Relaxed structures: Fm-3m SrTe(100) on Pbam Ca2SnO4(010)

5 cells of SrTe(100) on 6 of Ca2SnO4(010), with [001] along [101]; the film is strained by +2.2% and −1.1% in the plane and +0.1% along its normal. The learned potential PET-MAD placed the film on the substrate, for up to three pairs of terminations. DFT then relaxed up to 6 Å on each side of the interface, with the rest of the substrate held and the rest of the film rigid, and the same atoms of each slab alone.

The interface (48 Ca, 96 O, 24 Sn, 30 Sr and 30 Te atoms), relaxed in r2SCAN+rVV10:
228
Lattice="3.2679 5.7479 0 -16.3396 5.7479 0 0 0 50.4" pbc="T T F"
O -1.634 0.706 6.743
Ca -3.267 2.175 6.746
Ca 0.001 2.175 6.746
O -14.706 6.454 6.743
O -11.438 6.454 6.743
O -8.17 6.454 6.743
O -4.902 6.454 6.743
O -1.634 6.454 6.743
Ca -13.071 7.923 6.746
Ca -9.803 7.923 6.746
Ca -6.535 7.923 6.746
Ca -3.267 7.923 6.746
O -8.17 3.589 7.722
O -4.902 3.589 7.722
O -1.634 3.589 7.722
O 1.634 3.589 7.722
O -11.438 9.336 7.722
O -8.17 9.336 7.722
Ca -13.071 5.294 7.871
Ca -9.803 5.294 7.871
Ca -6.535 5.294 7.871
Ca -3.267 5.294 7.871
Ca 0.001 5.294 7.871
Ca -13.071 11.042 7.871
O -3.269 1.556 9.191
O -0.001 1.556 9.191
O -13.072 7.304 9.191
O -9.804 7.304 9.191
O -6.537 7.304 9.191
O -3.269 7.304 9.191
Sn -4.902 2.86 9.627
Sn -1.634 2.86 9.627
Sn -14.706 8.608 9.627
Sn -11.438 8.608 9.627
Sn -8.17 8.608 9.627
Sn -4.902 8.608 9.627
O -9.804 4.165 10.101
O -6.536 4.165 10.101
O -3.268 4.165 10.101
O 0 4.165 10.101
O -13.072 9.913 10.101
O -9.804 9.913 10.101
Ca 0 0.403 11.384
Ca -13.072 6.151 11.384
Ca -9.804 6.151 11.384
Ca -6.536 6.151 11.384
Ca -3.268 6.151 11.384
Ca 0 6.151 11.384
O -4.902 2.088 11.496
O -1.634 2.088 11.496
O -14.706 7.836 11.496
O -11.438 7.836 11.496
O -8.17 7.836 11.496
O -4.902 7.836 11.496
O -11.438 4.962 12.595
O -8.17 4.962 12.595
O -4.902 4.962 12.595
O -1.634 4.962 12.595
O 1.634 4.962 12.595
O -11.438 10.71 12.595
Ca -6.536 3.277 12.707
Ca -3.268 3.277 12.707
Ca 0 3.277 12.707
Ca -13.072 9.024 12.707
Ca -9.804 9.024 12.707
Ca -6.536 9.024 12.707
O -3.268 1.305 13.99
O 0 1.305 13.99
O -13.072 7.053 13.99
O -9.804 7.053 13.99
O -6.536 7.053 13.99
O -3.268 7.053 13.99
Sn -14.706 5.748 14.466
Sn -11.438 5.748 14.466
Sn -8.17 5.748 14.466
Sn -4.902 5.748 14.466
Sn -1.634 5.748 14.466
Sn 1.634 5.748 14.466
O -9.804 4.443 14.941
O -6.536 4.443 14.941
O -3.268 4.443 14.941
O 0 4.443 14.941
O -13.072 10.191 14.941
O -9.804 10.191 14.941
Ca -6.536 2.471 16.224
Ca -3.268 2.471 16.224
Ca 0 2.471 16.224
Ca -13.072 8.219 16.224
Ca -9.804 8.219 16.224
Ca -6.536 8.219 16.224
O -1.634 0.786 16.336
O -14.706 6.534 16.336
O -11.438 6.534 16.336
O -8.17 6.534 16.336
O -4.902 6.534 16.336
O -1.634 6.534 16.336
O -8.17 3.66 17.435
O -4.902 3.66 17.435
O -1.634 3.66 17.435
O 1.634 3.66 17.435
O -11.438 9.408 17.435
O -8.17 9.408 17.435
Ca -13.072 5.345 17.547
Ca -9.804 5.345 17.547
Ca -6.536 5.345 17.547
Ca -3.268 5.345 17.547
Ca 0 5.345 17.547
Ca -13.072 11.093 17.547
O -3.268 1.569 18.831
O 0 1.569 18.831
O -13.072 7.317 18.831
O -9.804 7.317 18.831
O -6.536 7.317 18.831
O -3.268 7.317 18.831
Sn -8.17 2.874 19.306
Sn -4.902 2.874 19.306
Sn -1.634 2.874 19.306
Sn 1.634 2.874 19.306
Sn -11.438 8.622 19.306
Sn -8.17 8.622 19.306
O -3.258 4.184 19.741
O -9.814 4.182 19.774
O -6.559 4.181 19.751
O 0.02 4.184 19.794
O -13.078 9.923 19.763
O -9.795 9.919 19.764
Ca -0.032 0.431 21.045
Ca -13.049 6.123 21.019
Ca -6.564 6.156 20.992
Ca -3.248 6.17 20.994
Ca -9.809 6.103 21.075
Ca 0.008 6.18 21.098
O -4.897 2.106 21.157
O -1.637 2.115 21.172
O -14.671 7.845 21.186
O -11.438 7.808 21.177
O -8.193 7.821 21.183
O -4.916 7.852 21.169
O -4.92 4.983 22.077
O -11.485 10.68 22.117
O -11.435 4.898 22.325
O -8.157 5.012 22.327
O -1.626 4.981 22.258
Ca -6.522 3.309 22.379
Ca -3.267 3.319 22.378
Ca 0.009 3.361 22.425
O 1.69 4.976 22.437
Ca -13.082 8.99 22.435
Ca -9.83 8.962 22.396
Ca -6.511 8.994 22.436
O 0.026 1.376 23.437
O -3.296 7.034 23.423
O -3.338 1.346 23.532
O -13.003 6.957 23.673
O -6.518 7.038 23.696
Sn -4.882 5.822 23.889
Sn -14.7 5.865 23.876
O -9.898 6.96 23.987
Sn -1.695 5.863 24.084
Sn -8.114 5.704 24.241
Sn 1.632 6.027 24.194
Sn -11.48 5.508 24.253
O -10.073 10.086 24.416
O -3.36 4.533 24.475
O -9.688 4.301 24.56
O -6.3 4.468 24.566
O -0.047 4.76 24.734
O -12.918 10.798 24.968
Sr -10.44 8.273 26.12
Sr -4.692 3.807 26.486
Sr -5.945 8.902 26.641
Te -1.954 1.749 26.806
Te -3.05 6.742 26.795
Te -7.812 6.248 27.002
Sr -0.183 4.525 27.097
Te -11.878 5.198 27.087
Sr -15.475 5.864 27.238
Te -13.729 8.663 27.155
Te -4.748 3.858 30.108
Sr -3.118 6.732 30.248
Te -5.985 8.526 30.17
Sr -1.893 2.023 30.331
Sr -7.681 5.675 30.317
Te -10.544 7.411 30.325
Sr -12.177 4.509 30.355
Te -0.25 4.904 30.352
Te -15.278 6.054 30.419
Sr -13.558 8.882 30.363
Te -1.804 2.13 33.632
Sr -4.745 3.854 33.632
Te -12.261 4.429 33.632
Sr -0.17 5.004 33.632
Te -7.686 5.579 33.632
Sr -15.202 6.154 33.632
Te -3.111 6.728 33.632
Sr -10.627 7.303 33.632
Sr -6.052 8.453 33.632
Te -13.568 9.028 33.632
Sr -1.804 2.13 36.974
Te -4.745 3.854 36.974
Sr -12.261 4.429 36.974
Te -0.17 5.004 36.974
Sr -7.686 5.579 36.974
Te -15.202 6.154 36.974
Sr -3.111 6.728 36.974
Te -10.627 7.303 36.974
Te -6.052 8.453 36.974
Sr -13.568 9.028 36.974
Te -1.8 2.132 40.277
Sr -4.737 3.855 40.319
Te -12.257 4.431 40.277
Sr -0.162 5.005 40.319
Te -7.682 5.581 40.277
Sr -15.194 6.154 40.319
Te -3.107 6.73 40.277
Sr -10.619 7.304 40.319
Sr -6.044 8.453 40.319
Te -13.565 9.029 40.277
Sr -1.797 2.128 43.53
Sr -12.254 4.428 43.53
Sr -7.679 5.577 43.53
Sr -3.104 6.727 43.53
Sr -13.561 9.026 43.53
Te -4.74 3.854 43.656
Te -0.165 5.003 43.656
Te -15.197 6.153 43.656
Te -10.622 7.302 43.656
Te -6.047 8.452 43.656

The strained slab of Fm-3m SrTe(100) alone (30 Sr and 30 Te atoms), relaxed in r2SCAN+rVV10:
60
Lattice="3.2679 5.7479 0 -16.3396 5.7479 0 0 0 30.24" pbc="T T F"
Te -1.804 2.135 6.769
Te -12.259 4.436 6.766
Te -7.686 5.584 6.765
Te -3.112 6.734 6.768
Te -13.569 9.033 6.768
Sr -4.741 3.858 6.894
Sr -0.167 5.007 6.896
Sr -15.199 6.158 6.896
Sr -10.624 7.309 6.895
Sr -6.05 8.456 6.895
Sr -1.808 2.136 10.104
Te -4.75 3.862 10.146
Sr -12.264 4.435 10.104
Te -0.174 5.011 10.145
Sr -7.686 5.58 10.099
Te -15.208 6.162 10.147
Sr -3.113 6.735 10.104
Te -10.629 7.308 10.145
Te -6.057 8.458 10.145
Sr -13.568 9.032 10.105
Te -1.81 2.138 13.45
Sr -4.752 3.863 13.45
Te -12.268 4.438 13.45
Sr -0.176 5.012 13.45
Te -7.693 5.587 13.45
Sr -15.209 6.162 13.45
Te -3.118 6.737 13.45
Sr -10.634 7.312 13.45
Sr -6.059 8.461 13.45
Te -13.575 9.036 13.45
Sr -1.81 2.138 16.793
Te -4.752 3.863 16.793
Sr -12.268 4.438 16.793
Te -0.176 5.012 16.793
Sr -7.693 5.587 16.793
Te -15.209 6.162 16.793
Sr -3.118 6.737 16.793
Te -10.634 7.312 16.793
Te -6.059 8.461 16.793
Sr -13.575 9.036 16.793
Te -1.807 2.14 20.096
Sr -4.744 3.863 20.138
Te -12.264 4.439 20.096
Sr -0.169 5.013 20.138
Te -7.689 5.589 20.096
Sr -15.201 6.162 20.138
Te -3.114 6.739 20.096
Sr -10.626 7.312 20.138
Sr -6.051 8.462 20.138
Te -13.571 9.038 20.096
Sr -1.804 2.137 23.348
Sr -12.261 4.436 23.348
Sr -7.686 5.585 23.348
Sr -3.111 6.735 23.348
Sr -13.568 9.034 23.348
Te -4.747 3.862 23.475
Te -0.171 5.012 23.475
Te -15.204 6.161 23.475
Te -10.629 7.311 23.475
Te -6.054 8.46 23.475

The interface (48 Ca, 96 O, 24 Sn, 30 Sr and 30 Te atoms), relaxed in r2SCAN+rVV10:
228
Lattice="3.2679 5.7479 0 -16.3396 5.7479 0 0 0 50.4" pbc="T T F"
O 0 1.084 6.507
O -13.072 6.832 6.507
O -9.804 6.832 6.507
O -6.536 6.832 6.507
O -3.268 6.832 6.507
O 0 6.832 6.507
Sn -14.707 5.712 7.119
Sn -11.439 5.712 7.119
Sn -8.171 5.712 7.119
Sn -4.903 5.712 7.119
Sn -1.635 5.712 7.119
Sn 1.633 5.712 7.119
O -9.804 4.421 7.486
O -6.536 4.421 7.486
O -3.268 4.421 7.486
O 0 4.421 7.486
O -13.072 10.169 7.486
O -9.804 10.169 7.486
Ca -6.536 2.467 8.689
Ca -3.268 2.467 8.689
Ca 0 2.467 8.689
Ca -13.072 8.215 8.689
Ca -9.804 8.215 8.689
Ca -6.536 8.215 8.689
O -1.635 0.795 8.943
O -14.707 6.543 8.943
O -11.439 6.543 8.943
O -8.171 6.543 8.943
O -4.903 6.543 8.943
O -1.636 6.543 8.943
O -8.172 3.655 9.955
O -4.904 3.655 9.955
O -1.636 3.655 9.955
O 1.632 3.655 9.955
O -11.44 9.403 9.955
O -8.172 9.403 9.955
Ca -13.073 5.342 10.141
Ca -9.805 5.342 10.141
Ca -6.537 5.342 10.141
Ca -3.269 5.342 10.141
Ca -0.001 5.342 10.141
Ca -13.073 11.09 10.141
O -3.268 1.569 11.387
O 0 1.569 11.387
O -13.072 7.317 11.387
O -9.804 7.317 11.387
O -6.536 7.317 11.387
O -3.268 7.317 11.387
Sn -8.17 2.874 11.829
Sn -4.902 2.874 11.829
Sn -1.634 2.874 11.829
Sn 1.634 2.874 11.829
Sn -11.438 8.622 11.829
Sn -8.17 8.622 11.829
O -9.804 4.179 12.304
O -6.536 4.179 12.304
O -3.268 4.179 12.304
O 0 4.179 12.304
O -13.072 9.927 12.304
O -9.804 9.927 12.304
Ca 0 0.403 13.588
Ca -13.072 6.151 13.588
Ca -9.804 6.151 13.588
Ca -6.536 6.151 13.588
Ca -3.268 6.151 13.588
Ca 0 6.151 13.588
O -4.902 2.088 13.699
O -1.634 2.088 13.699
O -14.706 7.836 13.699
O -11.438 7.836 13.699
O -8.17 7.836 13.699
O -4.902 7.836 13.699
O -11.438 4.962 14.799
O -8.17 4.962 14.799
O -4.902 4.962 14.799
O -1.634 4.962 14.799
O 1.634 4.962 14.799
O -11.438 10.71 14.799
Ca -6.536 3.277 14.91
Ca -3.268 3.277 14.91
Ca 0 3.277 14.91
Ca -13.072 9.024 14.91
Ca -9.804 9.024 14.91
Ca -6.536 9.024 14.91
O -3.268 1.305 16.194
O 0 1.305 16.194
O -13.072 7.053 16.194
O -9.804 7.053 16.194
O -6.536 7.053 16.194
O -3.268 7.053 16.194
Sn -14.706 5.748 16.669
Sn -11.438 5.748 16.669
Sn -8.17 5.748 16.669
Sn -4.902 5.748 16.669
Sn -1.634 5.748 16.669
Sn 1.634 5.748 16.669
O -9.804 4.443 17.144
O -6.536 4.443 17.144
O -3.268 4.443 17.144
O 0 4.443 17.144
O -13.072 10.191 17.144
O -9.804 10.191 17.144
Ca -6.536 2.471 18.428
Ca -3.268 2.471 18.428
Ca 0 2.471 18.428
Ca -13.072 8.219 18.428
Ca -9.804 8.219 18.428
Ca -6.536 8.219 18.428
O -1.634 0.786 18.54
O -14.706 6.534 18.54
O -11.438 6.534 18.54
O -8.17 6.534 18.54
O -4.902 6.534 18.54
O -1.634 6.534 18.54
O -8.187 3.669 19.621
O -4.9 3.662 19.591
O -1.623 3.669 19.608
O 1.626 3.664 19.615
Ca -6.545 5.346 19.73
Ca -3.269 5.344 19.708
Ca 0.004 5.353 19.738
O -11.439 9.407 19.654
O -8.157 9.397 19.652
Ca -13.066 11.089 19.737
Ca -13.061 5.334 19.757
Ca -9.814 5.356 19.807
O -3.244 1.588 21.014
O 0.004 1.61 21.018
O -13.084 7.323 21.05
O -9.826 7.325 21.041
O -6.536 7.314 21.018
O -3.264 7.323 20.961
Sn -4.915 2.873 21.444
Sn -1.63 2.908 21.476
Sn 1.64 2.9 21.489
Sn -11.425 8.62 21.529
Sn -8.174 8.579 21.522
Sn -4.909 8.618 21.475
O -6.542 4.164 21.92
O -3.27 4.19 21.908
O -13.109 9.946 21.933
O -9.801 4.165 22.049
O -0.009 4.238 21.97
O -9.753 9.904 21.971
Ca 0.023 0.527 23.181
Ca -6.536 6.091 23.25
Ca -3.302 6.149 23.17
Ca -13.06 6.17 23.245
O -4.906 2.096 23.308
Ca -0.008 6.241 23.257
O -4.859 7.83 23.33
O -1.626 2.21 23.391
O -11.468 7.84 23.429
O -8.184 7.8 23.412
O -14.706 7.982 23.421
Ca -9.804 6.125 23.647
O -11.446 10.78 24.055
Ca -3.315 3.503 24.332
Ca -0.007 3.637 24.426
O -4.92 5.008 24.352
Ca -6.459 9.089 24.4
Ca -9.893 9.222 24.432
Ca -13.078 9.399 24.355
Ca -6.456 3.346 24.46
O -8.044 4.955 24.645
O -1.732 5.139 24.59
O 1.655 5.278 24.57
O -11.419 4.796 24.795
Sr -1.487 0.567 26.864
Sr -2.525 5.619 26.904
Sr -7.297 5.296 26.965
Te -5.384 7.949 27.122
Te -4.224 2.709 27.151
Te -9.993 7.121 27.176
Sr -11.506 4.249 27.285
Te -11.514 10.836 27.335
Te 0.207 3.499 27.445
Sr -13.158 7.957 27.714
Sr -4.241 2.938 30.513
Te -7.121 4.846 30.463
Te -2.641 5.83 30.47
Sr -5.463 7.704 30.52
Te -1.378 1.124 30.555
Sr -9.963 6.614 30.614
Te -8.383 9.513 30.591
Sr 0.208 4.052 30.662
Sr -14.773 5.256 30.656
Te -13.069 8.102 30.763
Sr -1.29 1.285 33.92
Te -4.231 3.01 33.92
Te 0.344 4.159 33.92
Sr -7.172 4.734 33.92
Te -14.688 5.309 33.92
Sr -2.597 5.884 33.92
Te -10.113 6.458 33.92
Te -5.538 7.608 33.92
Sr -13.055 8.183 33.92
Sr -8.479 9.332 33.92
Te -1.29 1.285 37.263
Sr -4.231 3.01 37.263
Sr 0.344 4.159 37.263
Te -7.172 4.734 37.263
Sr -14.688 5.309 37.263
Te -2.597 5.884 37.263
Sr -10.113 6.458 37.263
Sr -5.538 7.608 37.263
Te -13.055 8.183 37.263
Te -8.479 9.332 37.263
Sr -1.282 1.286 40.608
Te -4.227 3.012 40.566
Te 0.348 4.161 40.566
Sr -7.165 4.735 40.608
Te -14.685 5.311 40.566
Sr -2.589 5.884 40.608
Te -10.11 6.46 40.566
Te -5.535 7.61 40.566
Sr -13.047 8.183 40.608
Sr -8.472 9.333 40.608
Sr -4.224 3.008 43.818
Sr 0.351 4.158 43.818
Sr -14.682 5.307 43.818
Sr -10.107 6.457 43.818
Sr -5.532 7.606 43.818
Te -1.285 1.285 43.945
Te -7.167 4.733 43.945
Te -2.592 5.883 43.945
Te -13.049 8.182 43.945
Te -8.474 9.332 43.945

The interface (48 Ca, 96 O, 24 Sn, 30 Sr and 30 Te atoms), relaxed in r2SCAN+rVV10:
228
Lattice="3.2679 5.7479 0 -16.3396 5.7479 0 0 0 50.4" pbc="T T F"
O -8.172 3.879 6.52
O -4.905 3.879 6.52
O -1.637 3.879 6.52
O 1.631 3.879 6.52
O -11.44 9.627 6.52
O -8.172 9.627 6.52
Ca -13.074 5.237 6.757
Ca -9.806 5.237 6.757
Ca -6.538 5.237 6.757
Ca -3.27 5.237 6.757
Ca -0.002 5.237 6.757
Ca -13.074 10.985 6.757
O -3.268 1.515 7.826
O 0 1.515 7.826
O -13.072 7.263 7.826
O -9.804 7.263 7.826
O -6.536 7.263 7.826
O -3.268 7.263 7.826
Sn -4.902 2.851 8.256
Sn -1.634 2.851 8.256
Sn -14.706 8.599 8.256
Sn -11.438 8.599 8.256
Sn -8.17 8.599 8.256
Sn -4.902 8.599 8.256
O -9.804 4.139 8.836
O -6.537 4.139 8.836
O -3.269 4.139 8.836
O -0.001 4.139 8.836
O -13.072 9.887 8.836
O -9.804 9.887 8.836
Ca 0.001 0.41 10.077
O -4.902 2.075 10.138
O -1.634 2.075 10.138
Ca -13.071 6.158 10.077
Ca -9.803 6.158 10.077
Ca -6.535 6.158 10.077
Ca -3.267 6.158 10.077
Ca 0.001 6.158 10.077
O -14.706 7.823 10.138
O -11.438 7.823 10.138
O -8.17 7.823 10.138
O -4.902 7.823 10.138
O -11.439 4.96 11.255
O -8.171 4.96 11.255
O -4.903 4.96 11.255
O -1.635 4.96 11.255
O 1.633 4.96 11.255
O -11.439 10.708 11.255
Ca -6.536 3.277 11.351
Ca -3.268 3.277 11.351
Ca 0 3.277 11.351
Ca -13.072 9.024 11.351
Ca -9.804 9.024 11.351
Ca -6.536 9.024 11.351
O -3.268 1.305 12.634
O 0 1.305 12.634
O -13.072 7.053 12.634
O -9.804 7.053 12.634
O -6.536 7.053 12.634
O -3.268 7.053 12.634
Sn -14.706 5.748 13.11
Sn -11.438 5.748 13.11
Sn -8.17 5.748 13.11
Sn -4.902 5.748 13.11
Sn -1.634 5.748 13.11
Sn 1.634 5.748 13.11
O -9.804 4.443 13.585
O -6.536 4.443 13.585
O -3.268 4.443 13.585
O 0 4.443 13.585
O -13.072 10.191 13.585
O -9.804 10.191 13.585
Ca -6.536 2.471 14.868
Ca -3.268 2.471 14.868
Ca 0 2.471 14.868
Ca -13.072 8.219 14.868
Ca -9.804 8.219 14.868
Ca -6.536 8.219 14.868
O -1.634 0.786 14.98
O -14.706 6.534 14.98
O -11.438 6.534 14.98
O -8.17 6.534 14.98
O -4.902 6.534 14.98
O -1.634 6.534 14.98
O -8.17 3.66 16.079
O -4.902 3.66 16.079
O -1.634 3.66 16.079
O 1.634 3.66 16.079
O -11.438 9.408 16.079
O -8.17 9.408 16.079
Ca -13.072 5.345 16.191
Ca -9.804 5.345 16.191
Ca -6.536 5.345 16.191
Ca -3.268 5.345 16.191
Ca 0 5.345 16.191
Ca -13.072 11.093 16.191
O -3.268 1.569 17.474
O 0 1.569 17.474
O -13.072 7.317 17.474
O -9.804 7.317 17.474
O -6.536 7.317 17.474
O -3.268 7.317 17.474
Sn -8.17 2.874 17.95
Sn -4.902 2.874 17.95
Sn -1.634 2.874 17.95
Sn 1.634 2.874 17.95
Sn -11.438 8.622 17.95
Sn -8.17 8.622 17.95
O -9.804 4.179 18.425
O -6.536 4.179 18.425
O -3.268 4.179 18.425
O 0 4.179 18.425
O -13.072 9.927 18.425
O -9.804 9.927 18.425
Ca -0.014 0.405 19.739
Ca -13.078 6.144 19.693
Ca -9.803 6.158 19.692
Ca -6.519 6.163 19.717
Ca -3.257 6.153 19.745
Ca -0.008 6.172 19.746
O -4.89 2.101 19.824
O -1.643 2.103 19.827
O -14.711 7.837 19.816
O -11.455 7.826 19.807
O -8.168 7.831 19.798
O -4.884 7.84 19.804
O -11.448 4.956 20.863
O -8.152 4.988 20.88
Ca -6.518 9.059 20.914
O -11.467 10.643 20.903
Ca -6.528 3.308 20.97
Ca -0.019 3.316 20.976
O -4.889 4.971 20.954
O -1.628 5.008 21.004
O 1.637 4.964 20.99
Ca -13.097 8.985 21.032
Ca -9.795 9.004 20.961
Ca -3.263 3.306 21.065
O 0.052 1.252 22.208
O -9.834 7.019 22.249
O -6.551 7.068 22.195
O -13.057 6.975 22.292
O -3.301 7.072 22.29
O -3.272 1.329 22.378
Sn -14.692 5.627 22.76
Sn -11.432 5.671 22.76
Sn -8.154 5.786 22.758
Sn -4.91 5.755 22.836
Sn -1.666 5.807 22.913
Sn 1.639 5.795 22.853
O -9.756 4.437 23.098
O -9.764 10.049 23.145
O -6.563 4.461 23.214
O -3.263 4.445 23.283
O -0.012 4.506 23.311
O -13.129 10.088 23.41
Ca -6.585 8.317 24.22
Ca -6.7 2.524 24.321
Ca 0.214 2.481 24.252
Ca -9.836 8.074 24.354
Ca -3.247 2.428 24.549
O -14.734 6.49 24.523
Ca -13.038 7.908 24.481
O -1.424 1.105 24.582
O -11.406 6.462 24.636
O -8.102 6.742 24.574
O -5.058 6.758 24.575
O -1.769 6.902 24.672
Sr -12.917 11.073 26.165
Sr -6.725 6.116 26.556
Te -8.637 3.486 26.987
Sr -11.487 5.742 27.014
Te -4.1 4.281 27.117
Te -10.338 8.949 27.158
Sr -2.433 7.109 27.275
Te -14.451 7.963 27.263
Te 0.499 6.022 27.491
Sr -1.135 3.156 27.753
Te -7.084 6.543 30.332
Te -11.545 5.52 30.449
Sr -8.706 3.663 30.469
Sr -9.999 8.442 30.495
Sr -4.249 4.757 30.585
Sr -14.461 7.256 30.583
Te -2.553 7.601 30.565
Te -12.861 10.161 30.632
Sr 0.547 5.98 30.701
Te -1.196 3.165 30.787
Sr -1.164 3.15 33.912
Te -8.68 3.725 33.912
Te -4.105 4.874 33.912
Sr -11.621 5.449 33.912
Te 0.47 6.024 33.912
Sr -7.046 6.599 33.912
Te -14.562 7.174 33.912
Sr -2.471 7.748 33.912
Te -9.987 8.323 33.912
Sr -12.928 10.047 33.912
Te -1.164 3.15 37.255
Sr -8.68 3.725 37.255
Sr -4.105 4.874 37.255
Te -11.621 5.449 37.255
Sr 0.47 6.024 37.255
Te -7.046 6.599 37.255
Sr -14.562 7.174 37.255
Te -2.471 7.748 37.255
Sr -9.987 8.323 37.255
Te -12.928 10.047 37.255
Sr -1.156 3.15 40.599
Te -8.676 3.727 40.557
Te -4.101 4.876 40.557
Sr -11.614 5.45 40.599
Te 0.474 6.026 40.557
Sr -7.038 6.599 40.599
Te -14.559 7.175 40.557
Sr -2.463 7.749 40.599
Te -9.983 8.325 40.557
Sr -12.921 10.048 40.599
Sr -8.673 3.723 43.81
Sr -4.098 4.873 43.81
Sr 0.477 6.022 43.81
Sr -14.555 7.172 43.81
Sr -9.98 8.321 43.81
Te -1.159 3.149 43.936
Te -11.616 5.448 43.936
Te -7.041 6.598 43.936
Te -2.466 7.748 43.936
Te -12.923 10.047 43.936
